Relaxed surfaces of Sc5As4Se (Immm)

Miller indices refer to the conventional cell with roughly a = 3.9 Å, b = 5.5 Å, c = 19.4 Å. A slab's termination, or an adsorbate's site, needn't be the most stable one. Unless it was free, the lattice is the bulk crystal's, which may come from another functional.

A (010) slab with Sc7Se5 beyond the crystal's formula (As28Sc42Se12), relaxed in r2SCAN:
82
Lattice="7.7413 0 0 0 19.3501 0 0 0 28.5681" pbc="T T F"
Sc 0 10.345 8.485
Se 2.157 11.565 8.522
Se 5.583 11.565 8.519
Se 0.001 0.002 9.942
Se 3.869 -0.001 9.941
As 0.001 3.955 10.023
As 3.87 3.954 10.041
As 0 8.066 10.034
As 0 15.403 10.009
As 3.87 15.398 10.01
As 3.871 7.778 10.174
Sc 1.937 2.09 10.297
Sc 5.804 2.095 10.279
Sc 1.927 5.883 10.341
Sc 5.814 5.883 10.342
Sc 5.812 13.549 10.276
Sc 1.929 13.553 10.277
Sc 1.936 17.29 10.268
Sc 5.804 17.293 10.257
Sc 2.179 9.756 10.538
Sc 5.561 9.758 10.537
Sc 3.875 19.345 12.746
Sc 7.737 19.347 12.745
As 1.935 17.407 12.847
As 5.806 17.405 12.83
As 1.935 1.932 12.884
As 5.806 1.935 12.866
Sc 0.003 3.887 12.872
Sc 3.868 3.885 12.877
Sc 0 7.719 12.94
As 1.936 13.507 12.936
As 5.805 13.508 12.937
Sc 0.002 15.436 12.865
Sc 3.868 15.438 12.869
As 1.924 5.827 12.964
As 5.817 5.825 12.964
Sc 3.871 7.678 12.987
Se 1.925 9.685 13.127
Se 5.816 9.685 13.127
Sc 0 11.682 13.072
Sc 3.871 11.658 13.095
Se 0.01 19.34 15.441
Se 3.86 19.341 15.441
Sc 1.936 17.343 15.496
Sc 5.806 17.367 15.473
Sc 1.936 1.956 15.628
Sc 5.806 1.997 15.581
As 0.012 3.848 15.604
As 3.859 3.85 15.604
As 3.872 15.517 15.631
As 7.74 15.518 15.632
Sc 1.932 5.788 15.696
Sc 5.809 5.79 15.692
As 0 7.743 15.684
As 3.871 7.74 15.702
As 0 11.619 15.721
As 3.871 11.621 15.738
Sc 1.933 13.59 15.703
Sc 5.809 13.587 15.7
Sc 1.939 9.678 15.823
Sc 5.802 9.68 15.822
Sc 4.116 19.267 18.031
Sc 7.497 19.269 18.03
Sc 0.009 3.792 18.227
Sc 3.862 3.792 18.226
Sc 3.873 7.581 18.289
Sc 7.74 7.585 18.271
Sc 3.872 11.732 18.311
Sc 7.74 11.735 18.3
Sc 0.007 15.473 18.291
Sc 3.865 15.476 18.292
As 5.806 1.897 18.394
As 1.936 1.609 18.534
As 1.935 5.72 18.545
As 5.807 5.721 18.527
Se 1.934 9.673 18.626
Se 5.807 9.676 18.628
As 1.936 13.622 18.559
As 5.806 13.628 18.558
Se 4.093 17.461 20.049
Se 7.519 17.46 20.047
Sc 1.936 18.68 20.083

A (010) slab with Sc2Se2 beyond the crystal's formula (As16Sc22Se6), relaxed in r2SCAN:
44
Lattice="3.8706 0 0 0 19.3501 0 0 0 28.5681" pbc="T T F"
Se 1.935 9.407 7.269
Sc 0 7.849 7.718
As 0 3.84 10.032
Sc 1.935 9.779 10.1
As 0 11.667 10.077
As 0 15.503 10.072
Se 0 19.343 10.07
As 0 7.729 10.233
Sc 1.935 5.736 10.319
Sc 1.935 13.569 10.318
Sc 1.935 2.006 10.353
Sc 1.935 17.317 10.375
As 1.935 1.915 12.944
Sc 0 3.861 12.909
As 1.935 5.794 12.946
Sc 0 7.668 12.93
Se 1.935 9.68 12.872
Sc 0 11.684 12.858
As 1.935 13.554 12.946
Sc 0 15.487 12.909
Sc 0 19.346 12.926
As 1.935 17.431 12.978
Sc 1.935 2.007 15.638
As 0 3.881 15.622
As 0 7.76 15.624
Sc 1.935 9.679 15.642
As 0 11.594 15.59
As 0 15.471 15.622
Sc 1.935 5.814 15.659
Sc 1.935 13.538 15.66
Sc 1.935 17.341 15.71
Se 0 19.345 15.696
Sc 0 3.939 18.249
Sc 0 7.669 18.215
Sc 0 11.708 18.193
Sc 0 15.456 18.25
As 1.935 1.946 18.335
As 1.935 5.835 18.536
Se 1.935 9.682 18.498
As 1.935 13.523 18.496
As 1.935 17.358 18.491
Sc 0 19.246 18.469
Sc 1.935 1.827 20.85
Se 0 0.268 21.299

A (010) slab with As2Sc4Se4 beyond the crystal's formula (As34Sc44Se12), relaxed in r2SCAN:
90
Lattice="7.7413 0 0 0 19.3501 0 0 0 28.5681" pbc="T T F"
Se 5.805 9.233 7.19
As 1.932 5.966 7.289
Se 1.936 9.826 7.396
Sc 0.26 7.903 7.546
Sc 3.609 7.901 7.543
Sc 1.935 5.76 9.934
Sc 5.806 9.726 9.887
As 3.896 3.802 10.094
As 7.719 3.805 10.125
Sc 1.934 9.824 10.064
As 3.887 11.686 10.091
As 7.724 11.686 10.091
As 0.002 15.51 10.082
As 3.869 15.51 10.079
Se 0.002 19.339 10.101
Se 3.868 19.338 10.112
As 3.898 7.737 10.156
As 7.714 7.737 10.159
Sc 5.807 5.723 10.342
Sc 1.936 13.573 10.309
Sc 5.805 13.575 10.312
Sc 1.935 2.008 10.37
Sc 5.808 1.997 10.394
Sc 1.935 17.322 10.382
Sc 5.806 17.319 10.38
Se 1.935 9.679 12.849
Se 5.806 9.676 12.828
Sc 3.88 11.685 12.841
Sc 7.73 11.685 12.84
Sc 0.012 3.864 12.946
Sc 3.857 3.865 12.895
As 1.933 5.794 12.854
Sc 0.018 7.662 12.858
Sc 3.85 7.658 12.853
As 1.935 13.554 12.942
As 5.806 13.561 12.946
Sc 0 15.489 12.913
Sc 3.871 15.489 12.913
Sc 0.001 19.342 12.943
As 1.936 1.91 12.981
As 5.805 1.908 13.001
As 5.806 5.798 12.953
As 1.936 17.432 12.991
As 5.806 17.431 12.99
Sc 3.871 19.342 12.964
As 3.87 3.877 15.615
Sc 1.924 5.811 15.623
As 0 7.765 15.587
As 3.871 7.767 15.568
Sc 1.934 9.683 15.625
Sc 5.806 9.683 15.604
As 0 11.593 15.577
As 3.871 11.594 15.578
As 0.001 15.471 15.626
As 3.87 15.464 15.622
Se 3.871 -0.001 15.74
Sc 1.917 2.013 15.71
Sc 5.827 2.017 15.715
As 0.002 3.881 15.715
Sc 5.82 5.81 15.674
Sc 1.935 13.536 15.655
Sc 5.806 13.536 15.656
Sc 1.946 17.34 15.728
Sc 5.796 17.34 15.727
Se 0.001 19.346 15.719
Sc 3.87 3.952 18.226
Sc 0.001 7.667 18.198
Sc 3.868 7.678 18.175
Sc 0 11.704 18.186
Sc 3.87 11.706 18.188
Sc -0.001 15.453 18.259
Sc 3.872 15.451 18.256
As 1.962 1.938 18.409
As 5.779 1.938 18.412
As 1.958 5.87 18.443
As 5.781 5.873 18.474
Se 1.933 9.687 18.467
Se 5.808 9.687 18.456
As 1.934 13.515 18.487
As 5.808 13.515 18.489
As 1.953 17.339 18.477
As 5.789 17.339 18.477
Sc 0.001 19.201 18.504
Sc 0 3.915 18.634
Sc 3.871 19.299 18.681
Sc 1.675 1.772 21.022
Sc 6.068 1.774 21.025
Se 0 19.199 21.172
As 0.003 3.709 21.28
Se 3.872 0.442 21.378

A (010) slab with Sc2Se2 beyond the crystal's formula (As32Sc42Se10), relaxed in r2SCAN:
84
Lattice="3.8706 0 0 0 38.7002 0 0 0 28.5681" pbc="T T F"
Se 1.935 28.737 7.251
Sc 0 27.18 7.708
Se 0 0.032 10.019
As 0 23.17 10.04
As 0 31.017 10.046
As 0 34.865 10.021
As 0 3.903 10.053
As 0 7.768 10.114
As 0 11.596 10.133
As 0 15.458 10.11
Se 0 19.312 10.093
Sc 1.935 29.126 10.077
As 0 27.07 10.222
Sc 1.935 2.079 10.331
Sc 1.935 5.85 10.327
Sc 1.935 9.681 10.329
Sc 1.935 25.072 10.313
Sc 1.935 32.926 10.277
Sc 1.935 36.686 10.314
Sc 1.935 13.509 10.364
Sc 1.935 17.276 10.404
Sc 1.935 21.334 10.365
Sc 0 0.015 12.838
Sc 0 31.043 12.825
As 1.935 1.932 12.932
Sc 0 3.876 12.888
Sc 0 7.658 12.905
Sc 0 11.684 12.924
Sc 0 15.47 12.947
Sc 0 19.332 12.946
Sc 0 23.202 12.914
As 1.935 25.139 12.942
Sc 0 27.017 12.918
Se 1.935 29.034 12.851
As 1.935 32.915 12.905
Sc 0 34.85 12.854
As 1.935 36.797 12.916
As 1.935 5.803 12.957
Se 1.935 9.671 12.978
As 1.935 13.54 12.994
As 1.935 17.414 13.007
As 1.935 21.252 12.956
Se 0 0.004 15.59
As 0 3.872 15.611
As 0 7.743 15.636
Sc 1.935 21.359 15.65
As 0 23.236 15.626
As 0 27.123 15.612
Sc 1.935 29.044 15.623
As 0 30.961 15.561
Sc 1.935 32.905 15.621
As 0 34.835 15.574
Sc 1.935 36.692 15.644
Sc 1.935 2.017 15.663
Sc 1.935 5.799 15.68
Sc 1.935 9.66 15.73
As 0 11.578 15.652
Sc 1.935 13.525 15.714
As 0 15.46 15.663
Sc 1.935 17.332 15.743
Se 0 19.341 15.717
Sc 1.935 25.173 15.654
Sc 0 3.825 18.241
Sc 0 7.597 18.237
Sc 0 27.041 18.203
Sc 0 31.099 18.164
Sc 0 34.866 18.204
Sc 0 38.694 18.239
Sc 0 11.689 18.254
Sc 0 15.449 18.291
As 1.935 21.306 18.346
Sc 0 23.304 18.255
As 1.935 36.779 18.435
As 1.935 1.907 18.454
As 1.935 5.772 18.515
Se 1.935 9.643 18.549
As 1.935 13.51 18.547
As 1.935 17.358 18.522
Sc 0 19.249 18.491
As 1.935 25.205 18.528
Se 1.935 29.064 18.475
As 1.935 32.918 18.458
Sc 1.935 21.195 20.861
Se 0 19.638 21.317

A (010) slab with Sc2Se4 beyond the crystal's formula (As32Sc42Se12), relaxed in r2SCAN:
86
Lattice="7.7413 0 0 0 19.3501 0 0 0 28.5681" pbc="T T F"
Se 2.028 9.6 7.316
Se 5.713 9.602 7.317
Sc 7.74 8.282 7.472
Sc 1.991 9.73 9.876
Sc 5.75 9.731 9.876
Se 0 0 10.099
Se 3.87 0.003 10.099
As 3.87 3.829 10.076
As 0.001 3.853 10.063
As 0 7.683 10.051
As 3.871 7.674 10.13
As 0 11.671 10.104
As 3.871 11.692 10.098
As 0 15.515 10.084
As 3.871 15.509 10.086
Sc 1.982 5.779 10.331
Sc 5.759 5.779 10.33
Sc 1.924 13.552 10.302
Sc 5.817 13.552 10.301
Sc 1.926 2.022 10.387
Sc 5.815 2.024 10.376
Sc 1.939 17.32 10.378
Sc 5.803 17.322 10.38
Sc -0.001 7.678 12.849
Sc 3.871 7.681 12.837
Se 1.93 9.67 12.83
Se 5.811 9.67 12.831
Sc 0 11.669 12.819
Sc 3.87 11.673 12.831
Sc 3.87 0.002 12.949
Sc 0 3.865 12.904
Sc 3.87 3.857 12.915
As 5.811 5.798 12.949
As 1.936 13.554 12.944
As 5.806 13.554 12.944
Sc 0 15.489 12.913
Sc 3.871 15.488 12.911
Sc 0.001 0.001 12.95
As 1.934 1.917 12.994
As 5.807 1.917 12.983
As 1.93 5.799 12.951
As 1.936 17.436 12.99
As 5.806 17.437 12.992
As 0.006 3.876 15.617
As 3.865 3.877 15.619
As 0.001 7.758 15.574
As 3.869 7.758 15.585
Sc 1.934 9.674 15.618
Sc 5.807 9.673 15.619
As 0 11.589 15.578
As 3.871 11.588 15.576
As 0 15.471 15.624
As 3.871 15.471 15.625
Se 0.005 0.005 15.738
Se 3.866 0.005 15.737
Sc 1.936 1.997 15.719
Sc 5.806 1.994 15.731
Sc 1.935 5.81 15.664
Sc 5.806 5.818 15.653
Sc 1.936 13.536 15.655
Sc 5.806 13.537 15.657
Sc 1.935 17.356 15.749
Sc 5.806 17.353 15.737
Sc 3.918 3.896 18.238
Sc 7.694 3.896 18.237
Sc 0.009 7.653 18.181
Sc 3.862 7.652 18.192
Sc 3.874 11.703 18.188
Sc 7.738 11.705 18.19
Sc 0.012 15.473 18.267
Sc 3.859 15.473 18.267
As 5.806 2.001 18.438
As 1.936 1.992 18.517
As 1.935 5.822 18.505
As 5.807 5.846 18.492
Se 1.935 9.675 18.469
Se 5.806 9.672 18.469
As 1.935 13.51 18.485
As 5.806 13.517 18.482
As 5.806 17.333 18.47
As 1.935 17.354 18.464
Sc 3.927 19.294 18.692
Sc 7.686 19.295 18.692
Sc 1.936 1.393 21.096
Se 3.964 0.073 21.252
Se 7.649 0.075 21.252

A (010) slab with As2Sc6Se4 beyond the crystal's formula (As34Sc46Se12), relaxed in r2SCAN:
92
Lattice="3.8706 0 0 0 38.7002 0 0 0 28.5681" pbc="T T F"
Se 1.935 9.834 7.283
As 1.935 13.563 7.257
Se 1.935 29.344 7.304
Sc 0 11.559 7.546
Sc 0 15.216 7.607
Sc 0 30.9 7.769
Sc 1.935 9.537 9.951
Se 0 19.405 10.023
As 0 3.812 10.085
As 0 7.634 10.062
As 0 15.532 10.145
As 0 23.233 10.062
As 0 27.058 10.095
Sc 1.935 28.939 10.124
As 0 34.855 10.098
Se 0 38.683 10.121
As 0 11.565 10.153
Sc 1.935 13.526 10.172
Sc 1.935 5.75 10.304
Sc 1.935 17.431 10.274
Sc 1.935 25.157 10.325
As 0 30.98 10.288
Sc 1.935 2.007 10.401
Sc 1.935 21.425 10.357
Sc 1.935 32.964 10.367
Sc 1.935 36.682 10.416
Sc 0 7.658 12.821
Se 1.935 9.663 12.814
Sc 0 11.682 12.843
Sc 0 3.853 12.919
As 1.935 5.786 12.936
As 1.935 13.55 12.862
Sc 0 15.489 12.876
As 1.935 17.448 12.881
Sc 0 19.37 12.9
Sc 0 23.225 12.902
Sc 0 27.021 12.878
Se 1.935 29.025 12.905
Sc 0 -0.003 12.98
As 1.935 1.91 13.008
As 1.935 21.281 12.959
As 1.935 25.154 12.953
Sc 0 31.033 12.989
As 1.935 32.909 12.988
Sc 0 34.839 12.992
As 1.935 36.782 13.011
As 0 3.889 15.632
Sc 1.935 5.822 15.649
As 0 7.765 15.56
Sc 1.935 9.678 15.588
As 0 11.593 15.557
Sc 1.935 13.536 15.576
As 0 15.467 15.58
Sc 1.935 17.342 15.579
As 0 23.221 15.615
As 0 27.095 15.609
Sc 1.935 2.017 15.747
Se 0 19.35 15.663
Sc 1.935 21.355 15.69
Sc 1.935 25.151 15.666
Sc 1.935 29.005 15.668
As 0 30.928 15.687
Sc 1.935 32.886 15.692
As 0 34.825 15.706
Sc 1.935 36.693 15.725
Se 0 0.012 15.754
Sc 0 7.668 18.167
Sc 0 11.694 18.153
Sc 0 15.411 18.201
Sc 0 23.218 18.243
Sc 0 26.951 18.211
Sc 0 3.925 18.264
As 1.935 17.395 18.28
Sc 0 30.944 18.294
Se 1.935 9.692 18.447
Sc 0 19.436 18.444
As 1.935 32.844 18.423
Sc 0 34.85 18.396
As 1.935 36.811 18.415
As 1.935 2.041 18.506
As 1.935 5.863 18.483
As 1.935 13.52 18.47
As 1.935 21.317 18.473
As 1.935 25.142 18.506
Se 1.935 28.97 18.545
Sc 0 0.138 18.617
Sc 1.935 17.475 20.799
Sc 1.935 33.159 20.961
Sc 1.935 36.816 21.022
Se 0 19.032 21.264
As 0 34.812 21.311
Se 0 38.541 21.285
